Relaxed structures: amorphous Al0.6B0.4O0.6N0.6 on GaN

The learned potential PET-MAD made the insulator by melting and quenching. DFT then relaxed each cell, the stacks only partly.

A cell of the glass alone (36 Al, 24 B, 36 N and 36 O atoms), relaxed in r2SCAN:
132
Lattice="11.8019 -0.1644 -0.075 -0.1644 11.913 -0.1809 -0.075 -0.1809 11.7962" pbc="T T T"
O 9.998 5.667 -0.04
O 0.687 11.673 0.036
N 6.033 2.681 0.142
Al 1.329 3.217 0.456
B 7.299 5.738 0.456
B 7.993 0.341 0.635
N 0.647 7.658 0.744
N 9.214 0.864 1.035
N 3.032 4.033 1.035
B 9.432 5.033 1.017
Al 4.302 2.624 1.06
N 3.221 1.086 1.193
N -0.015 2.191 1.207
N 8.136 5.568 1.53
O 6.967 0.4 1.694
Al 6.938 2.281 1.74
N 9.978 3.913 1.714
B 1.304 7.082 1.718
Al 0.553 0.485 1.89
B 10.956 2.905 1.988
B 3.101 0.405 2.41
O 1.966 6.451 2.595
N 5.252 2.494 2.736
Al 2.585 4.736 2.748
O 10.955 -0.171 2.758
Al 9.561 1.093 2.831
N 6.468 7.444 2.809
B 6.19 8.722 2.809
N 1.749 11.725 2.755
N 5.84 10.015 2.919
Al 6.998 11.402 3.016
N 8.16 2.528 3.11
B 9.372 3.509 3.099
O 4.249 0.295 3.361
B 5.242 1.265 3.44
N 10.626 2.576 3.408
Al 7.894 6.082 3.357
O 1.5 3.78 3.671
O 8.627 11.554 3.657
Al 5.432 3.951 3.884
O 9.108 4.668 3.912
N 3.999 5.094 3.862
Al 5.225 6.558 3.872
Al 10.24 10.766 3.905
B 1.642 10.867 3.881
Al 4.499 10.561 4.085
O 6.318 0.756 4.201
N 6.544 5.387 4.437
O 0.31 10.541 4.357
B 9.987 5.615 4.524
N 9.257 6.881 4.463
Al 0.045 3.652 4.647
N 2.723 10.227 4.614
O 4.323 7.896 4.674
Al 7.43 2.151 4.771
B 11.62 9.117 4.755
O 0.691 8.258 4.947
N 10.2 9.21 4.868
N 11.248 5.212 4.994
B 9.3 8.084 5.181
Al 2.532 8.277 5.22
O 5.972 3.022 5.321
Al 3.296 5.181 5.586
O 2.222 6.553 5.657
N 5.505 10.353 5.691
Al 0.437 6.621 5.918
O 8.558 2.213 6.045
O 0.281 2.709 6.148
Al 6.47 4.564 6.101
Al 4.884 8.677 6.188
N 8.312 8.283 6.361
Al 2.664 10.701 6.588
O 1.974 0.6 6.693
O 2.546 4.075 6.68
B 7.17 7.679 6.684
B 5.064 11.048 6.75
N 4.855 5.186 6.806
O 3.259 8.895 6.758
Al 1.938 2.425 6.979
B 8.592 3.102 7.108
O 7.771 4.205 7.156
N 5.934 7.473 7.155
B 0.927 -0.093 7.44
O 0.037 7.312 7.4
N 11.47 0.314 7.639
Al 11.18 2.12 7.597
B 5.059 6.337 7.597
N 1.199 10.483 7.63
N 4.17 11.36 7.654
Al 8.654 9.259 7.93
O 3.653 2.424 7.998
N 9.543 2.808 8.158
Al 3.749 4.289 8.177
O 10.355 9.227 8.245
O 8.669 11.027 8.243
O 0.992 2.787 8.51
Al 10.48 11.035 8.464
O 4.306 6.346 8.735
Al 11.609 8.095 8.707
B 4.684 2.276 8.908
B 4.192 0.014 9.206
O 5.161 3.575 9.265
Al 1.965 10.129 9.257
N 5.135 1.094 9.486
B 9.093 2.605 9.496
N 7.833 8.99 9.583
B 1.744 2.975 9.654
O 2.56 4.21 9.653
O 2.687 8.564 9.73
O 7.685 2.657 9.908
N 3.007 11.474 9.878
O 0.161 7.006 10.041
B 6.645 8.61 10.005
Al 8.462 10.757 10.027
Al 3.988 7.455 10.058
N 0.461 9.591 10.28
O 9.999 2.236 10.431
O 5.466 8.34 10.385
N 10.36 11.212 10.401
Al 6.558 1.262 10.592
Al 6.395 3.823 10.591
N 1.762 2.134 10.761
Al 1.386 8.028 10.935
B -0.187 10.724 10.874
N 7.466 -0.193 11.13
N 6.493 5.501 11.169
O 2.969 6.645 11.233
Al 2.351 0.519 11.349
Al 2.584 4.956 11.33
Al 11.516 5.922 11.402
Al 10.41 1.036 11.567
O 0.814 4.711 11.673

A cell of the glass alone (36 Al, 24 B, 36 N and 36 O atoms), relaxed in r2SCAN:
132
Lattice="11.7056 0.0736 -0.031 0.0736 11.9488 -0.0475 -0.031 -0.0475 11.9624" pbc="T T T"
O 0.719 2.268 0.139
Al 7.4 5.861 0.316
N 6.632 4.168 0.532
Al 3.47 8.801 0.527
B 9.425 4.422 0.59
N 5.98 6.978 0.553
N 10.437 8.494 0.62
O 2.13 9.813 0.581
B 9.912 2.054 0.656
N 9.124 5.761 0.91
B 0.483 1.206 1.023
N 0.47 5.843 0.97
Al 10.587 6.738 1.349
B 6.055 8.217 1.286
N 10.8 1.155 1.412
B 3.84 3.262 1.429
N 9.614 3.257 1.352
O 1.498 0.503 1.53
N 4.916 9.072 1.529
Al 7.685 10.292 1.562
O 2.612 3.8 1.656
O 7.303 8.628 1.751
Al 1.672 10.774 1.91
Al 6.469 3.161 2.044
O 7.114 1.532 2.095
Al 1.28 4.77 2.208
Al 10.525 9.293 2.271
O 9.244 10.605 2.328
O 4.753 3.018 2.389
O 6.415 11.289 2.438
O 11.71 10.617 2.618
Al 10.434 11.928 2.744
Al 10.522 2.617 2.821
Al 5.013 10.249 2.866
B 6.71 0.628 2.998
N 10.922 7.562 3.053
O 3.213 10.694 3.111
O 1.904 8.825 3.223
O 11.617 3.987 3.276
O 7.19 4.061 3.445
O 1.881 5.936 3.549
Al 0.957 7.437 3.591
B 2.753 9.623 3.889
N 10.078 1.303 4.005
O 6.618 0.779 4.325
B 10.103 7.322 4.269
O 5.411 9.64 4.451
B 7.261 4.546 4.594
O 9.484 8.527 4.586
Al 11.129 4.606 4.928
N 10.033 6.131 5.075
Al 2.2 5.89 5.332
N 3.129 9.463 5.291
B 4.558 9.372 5.428
O 1.044 7.36 5.463
Al 7.106 1.596 5.721
O 1.121 4.595 5.691
Al 10.24 1.446 5.809
N 7.367 4.98 5.851
B 2.106 10.229 6.028
Al 9.017 9.06 6.119
N 10.694 3.242 6.19
O 3.521 6.297 6.309
N 0.814 9.649 6.333
O 2.333 11.529 6.296
N 11.572 0.185 6.432
O 7.609 10.177 6.436
N 6.102 2.823 6.474
Al 8.727 6.101 6.463
B 0.662 8.214 6.465
B 1.259 0.548 6.625
O 5.052 8.789 6.634
B 11.443 10.723 6.57
N 8.526 1.117 6.742
B 6.586 4.154 6.831
O 8.029 7.736 6.821
Al 0.781 3.314 6.858
N 10.161 10.181 7.045
N 1.708 1.819 7.103
Al 8.697 11.34 7.191
Al 6.733 8.911 7.275
Al 4.036 7.487 7.415
O 0.208 7.689 7.711
Al 10.165 3.804 7.878
N 9.526 5.565 8.045
N 6.352 4.528 8.171
Al 5.632 2.845 8.254
N 0.318 4.396 8.36
Al 11.254 6.187 8.377
O 2.742 8.072 8.486
Al 2.569 1.705 8.712
Al 8.252 1.377 8.751
N 5.252 7.171 8.808
Al 1.158 8.804 9.02
Al 10.387 10.511 9.042
N 8.752 11.54 9.021
N 9.407 2.721 9.091
N 6.671 9.317 9.127
N 4.115 2.602 9.235
N 0.501 10.454 9.245
O 2.413 0.051 9.301
B 5.887 8.257 9.26
O 6.585 1.761 9.417
B 1.227 4.171 9.452
Al 6.111 5.653 9.487
B 1.209 11.654 9.603
N 1.601 2.841 9.947
Al 9.221 5.601 9.932
Al 2.77 6.978 9.975
N 2.02 5.243 10.096
O 10.865 6.282 10.139
Al 7.991 10.222 10.095
N 9.594 9.275 10.198
O 0.422 0.677 10.382
O 7.609 6.036 10.413
O 1.179 7.731 10.407
B 9.472 2.846 10.474
Al 3.317 3.89 10.508
Al 5.105 1.837 10.614
B 0.882 1.914 10.792
N 4.92 5.211 10.888
O 9.494 4.135 11.061
Al 0.645 6.202 11.208
O 9.498 1.768 11.324
O 5.201 0.284 11.436
N 3.723 7.366 11.416
B 10.046 8.852 11.376
B 6.296 11.521 11.631
B 4.848 6.549 11.681
B 5.389 4.144 11.813
N 7.372 10.773 11.758
N 4.299 3.07 11.918

A cell of the glass alone (36 Al, 24 B, 36 N and 36 O atoms), relaxed in r2SCAN:
132
Lattice="11.7489 -0.3361 0.0052 -0.3361 11.8341 -0.0536 0.0052 -0.0536 11.3019" pbc="T T T"
O 11.669 0.252 0.123
O 4.077 8.319 0.183
O 6.495 1.099 0.337
O 3.165 0.107 0.379
N 1.552 8.831 0.396
Al 5.97 4.457 0.562
N 8.535 10.032 0.691
Al 4.536 6.768 0.835
Al 7.807 0.073 0.984
N 0.256 3.21 1.059
N 6.166 6.153 1.331
Al 0.381 1.387 1.579
B 3.137 0.404 1.685
Al 2.885 8.647 1.74
B 11.221 3.512 1.922
Al 6.17 1.57 2.036
O 5.642 3.335 1.96
N 6.244 10.917 2.035
O 3.34 6.873 2.089
B 6.695 7.062 2.129
B 4.852 11.006 2.134
N 4.488 0.555 2.318
O 8.007 1.52 2.27
N 1.811 0.519 2.366
Al 7.656 9.752 2.412
O 3.87 10.031 2.368
O 10.665 0.838 2.71
N 10.274 3.817 2.816
O 11.261 10.578 2.875
N 7.03 8.063 2.951
B 10.085 11.269 3.017
Al 9.409 2.076 3.11
B 0.824 11.368 3.118
B 5.425 3.292 3.371
N 8.863 10.741 3.435
O 2.442 8.547 3.606
B 4.706 0.849 3.787
B 10.088 4.846 3.847
Al 3.147 6.939 3.844
N 5.652 1.966 3.928
O 5.127 4.363 4.071
N 11 5.923 4.147
O 1.338 10.728 4.214
Al 3.213 10.068 4.269
B 0.604 6.57 4.536
N 1.836 5.901 4.623
O 4.749 6.852 4.592
Al 6.101 8.073 4.618
N 8.884 4.807 4.688
N 4.302 -0.062 4.782
O 4.835 9.339 4.806
N 9.567 2.367 4.951
B 10.584 6.965 5.087
Al 8.135 10.859 5.099
B 8.609 3.508 5.323
B 8.374 6.058 5.326
Al 5.358 5.39 5.425
N 0.195 7.873 5.415
O 7.243 9.219 5.488
N 7.207 0.151 5.584
N 9.288 7.165 5.575
Al 0.727 9.707 5.584
Al 5.544 10.787 5.555
B 10.45 1.741 5.736
Al 6.48 1.807 5.722
N 6.983 6.251 5.849
Al 2.272 4.889 6.074
N 7.554 3.235 6.183
O 2.387 9.876 6.191
O 2.238 3.17 6.407
O 9.262 10.33 6.375
N 11.331 1.066 6.482
Al 4.064 0.5 6.566
Al 8.61 8.617 6.564
N 5.056 1.961 6.836
N 4.074 5.075 6.78
Al 1.062 7.265 6.946
O 2.773 7.581 6.958
O 2.344 0.564 7.054
Al 1.243 1.965 7.208
N 4.632 10.749 7.166
Al 3.979 3.255 7.269
O 1.155 5.523 7.34
B 7.082 6.343 7.339
Al 3.606 9.17 7.328
N 0.011 10.241 7.302
Al 10.435 11.264 7.305
Al 7.759 3.704 7.899
Al 3.823 6.522 7.899
N 7.363 7.728 7.918
O 4.969 7.946 7.878
Al 1.681 10.82 7.87
O 6.923 5.293 8.149
O 9.545 8.374 8.229
B 6.177 8.535 8.216
O 9.409 4.309 8.252
B 5.237 10.833 8.46
O 0.388 7.578 8.566
Al 11.206 8.75 8.731
O 6.23 9.798 8.709
O 3.425 2.997 8.895
B 8.423 7.953 8.958
N 2.807 9.662 8.98
N 10.465 0.021 9.083
N 0.983 2.498 9.124
Al 1.043 5.902 9.11
N 7.621 2.319 9.286
B 10.186 4.074 9.284
O 1.84 -0.08 9.437
B 2.225 3.242 9.408
N 5.134 -0.07 9.49
N 2.857 6.555 9.547
Al 9.257 1.416 9.701
Al 0.431 0.837 9.759
O 11.27 4.843 9.76
Al 5.976 1.415 9.996
O 10.231 2.885 10.04
Al 3.123 11.3 10.027
N 1.969 4.438 10.223
B 7.156 3.263 10.332
N 8.249 7.949 10.316
Al 2.792 8.357 10.26
B 3.083 5.357 10.384
O 5.727 3.178 10.452
Al 0.249 3.639 10.542
N 11.147 9.411 10.464
Al 9.951 10.931 10.838
O 9.063 0.47 11.152
O 7.662 4.137 11.196
O 4.203 5.24 11.182
B 8.358 8.916 11.174
B 0.436 9.298 11.185

A cell of the glass alone (36 Al, 24 B, 36 N and 36 O atoms), relaxed in r2SCAN:
132
Lattice="11.4491 0.0893 0.2471 0.0893 11.6494 0.3678 0.2471 0.3678 11.393" pbc="T T T"
Al 4.395 2.383 0.714
O 7.712 3.66 0.682
Al 9.726 7.283 0.678
N 6.008 9.083 0.706
N 4.735 0.476 0.859
B 10.639 0.941 0.864
O 10.567 5.725 0.999
Al 4.987 7.577 0.995
O 6.14 6.114 1.054
B 5.394 4.903 1.309
N 10.678 8.631 1.398
B 6.031 0.746 1.495
N 0.298 1.003 1.454
Al 1.747 2.203 1.545
B 7.458 2.724 1.598
Al 1.06 8.607 1.643
O 9.797 11.415 1.564
N 6.112 2.185 1.897
N 1.714 6.767 1.993
O 3.355 3.017 2.102
O 0.767 3.713 2.075
Al 0.325 5.448 2.051
N 7.056 11.416 2.163
O 2.301 0.547 2.439
N 8.548 2.072 2.376
Al 6.299 9.804 2.443
B 1.184 11.565 2.397
Al 10.541 10.054 2.527
N 0.899 10.192 2.467
N 5.004 4.721 2.645
Al 8.437 0.229 2.659
N 4.103 7.428 2.658
N 4.532 9.847 2.883
B 2.834 6.655 2.958
Al 4.019 11.551 3.005
B 4.047 3.724 3.082
O 7.624 8.971 3.153
B 9.395 2.53 3.281
B 3.876 8.741 3.387
B 7.86 7.781 3.706
Al 5.666 2.003 3.779
Al 0.193 3.563 3.794
O 4.842 0.549 3.918
Al 4.996 6.147 3.853
O 9.634 10.727 3.9
O 11.133 5.402 3.987
O 9.129 7.378 3.984
O 6.774 6.988 4.113
N 3.053 5.934 4.16
N 10.046 2.818 4.385
N 4.086 3.158 4.432
O 1.603 2.958 4.513
O 3.016 8.761 4.461
B 2.809 2.614 5.045
Al 9.892 6.205 5.047
O 0.179 9.124 5.139
B 8.982 10.661 5.147
O 8.051 11.68 5.147
N 6.77 2.575 5.169
O 5.56 5.448 5.407
B 2.416 5.791 5.403
Al 1.695 8.346 5.41
Al 8.556 3.297 5.525
N 8.635 5.059 5.636
O 1.214 6.561 5.561
Al 5.375 3.728 5.697
Al 7.18 6.083 5.655
B 10.467 8.852 5.969
Al 7.244 0.998 6.124
N 9.28 9.688 6.113
O 2.813 1.903 6.205
N 2.933 5.197 6.6
N 10.251 7.531 6.65
N 8.783 1.982 6.92
O 7.341 7.163 7.038
B 10.022 1.452 7.099
Al 0.387 6.865 7.142
Al 8.598 8.401 7.23
N 11.226 0.953 7.346
Al 1.403 1.876 7.264
O 1.776 8.141 7.258
O 5.391 4.052 7.392
N 1.075 3.656 7.543
B 2.408 4.315 7.583
Al 4.321 5.488 7.807
N 6.608 11.842 7.903
B 2.076 8.991 8.338
B 5.495 0.345 8.518
N 4.904 7.055 8.524
B 0.368 4.327 8.554
Al 5.015 2.969 8.737
O 11.665 5.839 8.734
Al 6.726 7.264 8.745
O 7.721 8.968 8.697
O 1.022 9.799 8.698
O 1.652 0.909 8.827
N 4.446 1.26 8.804
Al 8.171 2.247 8.836
N 3.279 4.182 8.805
Al 0.402 11.441 8.885
N 3.212 8.935 9.18
Al 7.54 10.758 9.248
O 8.542 0.545 9.275
O 9.575 3.238 9.293
N 6.671 3.006 9.534
B 4.165 7.809 9.496
Al 3.049 1.052 9.931
O 5.904 11.022 9.943
N 7.311 6.159 10.134
N 11.644 4.015 10.217
B 10.512 2.984 10.252
Al 2.194 3.992 10.296
O 10.926 7.675 10.457
B 2.897 9.598 10.494
O 10.916 10.89 10.48
Al 6.989 4.387 10.605
Al 11.498 5.933 10.66
O 1.822 5.743 10.868
Al 11.572 9.291 10.895
O 3.427 10.849 10.92
N 4.222 7.611 10.956
N 10.354 1.823 11.068
O 8.331 10.292 11.074
Al 9.491 11.77 11.137
N 2.885 2.526 11.198
N 1.863 8.96 11.266
B 7.387 6.814 11.361
Al 2.562 7.202 11.528
Al 5.18 10.952 11.534
O 5.356 4.444 11.623
B 7.644 9.231 11.638
N 8.221 7.915 11.752

A cell of the glass alone (36 Al, 24 B, 36 N and 36 O atoms), relaxed in r2SCAN:
132
Lattice="11.8546 -0.0412 -0.0969 -0.0412 11.529 0.1222 -0.0969 0.1222 11.6557" pbc="T T T"
O 11.066 9.578 0.137
N 7.262 3.423 0.17
O 9.032 1.018 0.346
O 4.314 4.045 0.268
O 0.292 6.365 0.507
N 7.306 6.409 0.523
O 3.75 9.143 0.538
Al 9.026 7.364 0.729
Al 4.2 10.82 0.702
Al 11.798 8.101 0.924
N 8.085 9.212 0.903
Al 7.548 1.767 1.028
O 9.533 5.537 0.99
N 0.769 1.822 1.101
Al 5.708 3.671 1.331
N 3.239 6.606 1.354
B 9.544 0.878 1.591
Al 3.333 4.861 1.588
Al 11.139 5.365 1.628
Al 9.774 9.747 1.606
Al 0.54 0.036 1.65
O 1.324 8.854 1.664
N 3.766 0.431 1.85
B 0.832 3.065 1.799
N 5.927 1.935 1.944
B 4.851 1.211 1.97
O 2.166 3.552 2.048
B 6.982 6.305 2.033
N 10.296 7.986 2.01
Al 2.9 8.234 1.959
N 10.533 11.431 2.098
N 11.625 3.741 2.267
O 6.363 5.09 2.292
Al 7.389 9.068 2.633
N 8.663 1.453 2.651
N 7.297 7.267 2.976
O 5.928 9.892 2.955
N 4.393 4.207 3.085
O 11.422 6.055 3.31
O 8.81 9.893 3.324
N 3.588 9.115 3.393
O 1.302 11.004 3.35
Al 3.026 0.057 3.48
B 5.572 4.841 3.6
Al 2.9 3.362 3.699
B 4.778 9.909 3.661
Al 9.602 11.446 3.71
Al 10.358 7.361 3.812
B 8.097 1.671 4
Al 0.065 4.52 4.012
O 2.685 1.688 4.209
O 7.345 2.614 4.518
O 1.717 4.253 4.644
N 4.442 10.992 4.581
B 3.348 8.529 4.713
O 8.523 0.565 4.842
N 6.234 5.18 4.77
Al 7.322 6.638 4.761
O 11.184 8.705 4.815
Al 0.872 9.997 4.847
O 10.864 10.933 4.922
N 9.219 6.707 5.191
N 1.955 8.377 5.195
B 10.356 9.713 5.25
O 4.437 8.186 5.42
O 11.265 4.316 5.545
Al 6.953 3.832 5.806
B 5 11.387 5.793
Al 2.574 1.275 5.945
B 1.691 7.299 5.995
O 9.206 9.556 5.988
Al 9.808 5.179 6.245
O 7.034 7.84 6.167
Al 7.982 10.928 6.164
N 1.528 11.175 6.196
N 4.377 1.018 6.321
Al 1.165 4.26 6.378
N 6.131 10.644 6.438
Al 8.763 7.874 6.612
Al 5.525 8.725 6.649
B 4.997 2.123 6.729
N 1.416 6.228 6.728
O 1.883 2.631 6.816
N 8.369 4.279 6.828
N 5.566 3.265 7.045
B 1.347 11.434 7.497
O 10.551 6.048 7.645
B 6.562 11.225 7.81
N 7.978 11.368 7.891
O 0.671 4.155 8.163
Al 0.378 5.873 8.209
N 4.733 8.623 8.225
O 9.156 8.067 8.316
N 1.401 0.558 8.525
B 5.488 3.603 8.525
Al 1.23 2.527 8.623
Al 8.34 3.825 8.598
O 5.614 11.597 8.667
Al 9.26 0.465 8.881
B 3.735 8.28 8.946
N 9.43 2.263 8.981
O 4.338 4.127 9.031
N 6.641 3.296 9.292
Al 9.823 6.538 9.296
B 10.546 2.435 9.677
Al 9.23 9.199 9.712
N 10.327 10.738 9.724
N 8.897 5.097 9.797
O -0.01 6.435 9.837
O 2.797 7.944 9.802
O 2.469 2.444 9.967
Al 5.526 0.133 10.199
Al 2.149 0.653 10.18
N 11.754 2.395 10.21
O 7.654 9.819 10.193
Al 3.237 4.006 10.373
B 6.708 2.825 10.611
O 3.764 0.15 10.678
O 9.579 7.737 10.723
N 2.068 5.409 10.767
B 11.239 10.714 10.816
B 0.79 6.023 10.903
O 6.424 1.459 10.97
N 5.085 7.652 11.12
Al 3.198 6.88 11.195
B 0.297 1.626 11.448
Al 8.291 4.963 11.449
N 0.53 11.635 11.401
B 6.174 7.059 11.527
B 7.209 9.8 11.454
B 4.878 9.002 11.558
N 5.726 10.196 11.556

A cell of the glass alone (36 Al, 24 B, 36 N and 36 O atoms), relaxed in r2SCAN:
132
Lattice="11.4572 0.1207 0.2101 0.1207 11.6957 -0.1885 0.2101 -0.1885 11.1536" pbc="T T T"
Al 7.245 10.78 0.126
N 4.331 4.576 0.213
N 4.776 8.173 0.43
B 10.647 2.067 0.635
O 9.263 7.922 0.608
N 5.31 10.696 0.637
B 4.38 9.612 0.708
B 1.786 10.314 0.74
N 2.95 9.675 0.776
N 0.502 10.591 0.914
Al 10.657 6.883 1.046
B 7.816 8.273 0.957
Al 10.202 11.308 1.014
O 4.907 2.349 1.135
B 9.258 4.835 1.181
O 2.557 6.651 1.185
N 6.936 6.937 1.214
B 5.46 7.283 1.247
O 7.12 0.541 1.568
N 9.956 1.421 1.596
Al 8.145 2.021 1.632
Al 5.35 0.569 1.742
O 8.337 3.921 1.769
Al 3.483 5.112 1.75
N 0.401 7.653 1.871
N 10.293 5.377 1.952
B 1.482 6.754 2.09
O 7.758 9.161 2.096
B 4.021 2.433 2.321
N 5.072 6.418 2.431
B 6.551 6.284 2.467
Al 11.589 9.48 2.478
O 9.878 10.155 2.496
N 3.3 3.558 2.714
N 4.148 1.151 2.946
B 8.768 9.437 3.041
N 1.556 5.678 3.053
Al 8.074 4.228 3.482
O 7.356 5.911 3.519
N 7.494 2.447 3.55
Al 11.194 5.087 3.562
O 0.334 3.185 3.733
O 0.917 9.921 3.772
Al 2.12 3.163 4.09
Al 4.552 7.166 4.066
B 3.813 1.02 4.324
B 2.168 5.764 4.338
O 9.494 4.276 4.407
N 8.733 9.006 4.391
B 0.229 10.571 4.613
B 7.383 2.068 4.794
N 2.96 6.877 4.801
Al 7.549 7.607 4.751
N 2.699 1.65 4.969
N 5.821 7.888 4.989
Al 10.487 3.054 5.09
O 11.209 6.023 5.138
N 4.926 0.487 5.172
O 2.032 4.64 5.209
N 10.815 11.231 5.648
B 5.596 11.224 5.718
O 5.151 3.743 6.024
Al 9.537 9.776 5.967
N 7.188 1.839 6.127
O 8.371 6.784 6.115
Al 10.099 6.861 6.128
B 2.751 7.433 6.134
Al 5.25 2.034 6.205
O 10.712 8.488 6.369
O 11.185 3.868 6.511
Al 0.78 5.201 6.508
N 3.384 8.687 6.499
Al 5.214 8.698 6.516
N 9.685 2.136 6.629
N 6.105 10.364 6.571
Al 2.535 1.074 6.696
O 2.854 11.08 6.744
B 2.578 9.785 6.948
B 8.285 1.798 7.042
B 5.242 4.572 7.115
N 1.84 6.741 7.059
Al 10.896 0.746 7.203
O 6.307 5.399 7.21
B 7.141 9.636 7.35
O 0.903 1.566 7.43
B 10.262 3.322 7.38
O 4.054 1.709 7.472
Al 0.387 7.956 7.484
O 1.313 9.534 7.549
N 8.492 10.092 7.458
O 10.872 6.324 7.68
Al 7.375 6.676 7.659
N 6.585 8.333 7.818
N 4.219 4.508 8.217
O 1.37 4.396 8.272
Al 2.684 5.624 8.332
O 8.127 1.466 8.364
O 10.577 11.571 8.461
N 10.084 3.8 8.654
Al 4.04 2.721 8.898
Al 0.798 2.798 8.94
Al 0.432 10.386 8.904
Al 8.762 11.256 8.886
O 8.636 6.516 8.959
Al 10.188 5.628 9.241
N 11.026 8.756 9.362
O 4.696 9.339 9.37
O 2.396 2.12 9.527
O 1.424 -0.127 9.75
O 3.459 6.472 9.694
Al 5.997 8.224 9.723
N 6.943 11.438 9.655
B 2.496 0.688 9.804
Al 6.967 1.555 9.794
Al 4.815 5.307 9.822
O 6.241 6.34 9.756
N 5.563 2.654 9.9
B 0.433 7.742 9.904
Al 5.17 10.907 9.885
O 3.76 0.348 10.052
Al 9.463 3.205 10.245
O 1.642 8.15 10.206
Al 9.384 8.876 10.26
O 11.388 6.555 10.419
Al 7.833 6.224 10.575
N 11.206 2.569 10.708
N 7.574 8.605 10.726
N 9.343 10.658 10.736
O 8.215 2.156 10.918
N 9.177 4.949 10.92
Al 3.136 7.69 11.008
B 5.101 3.103 11.189
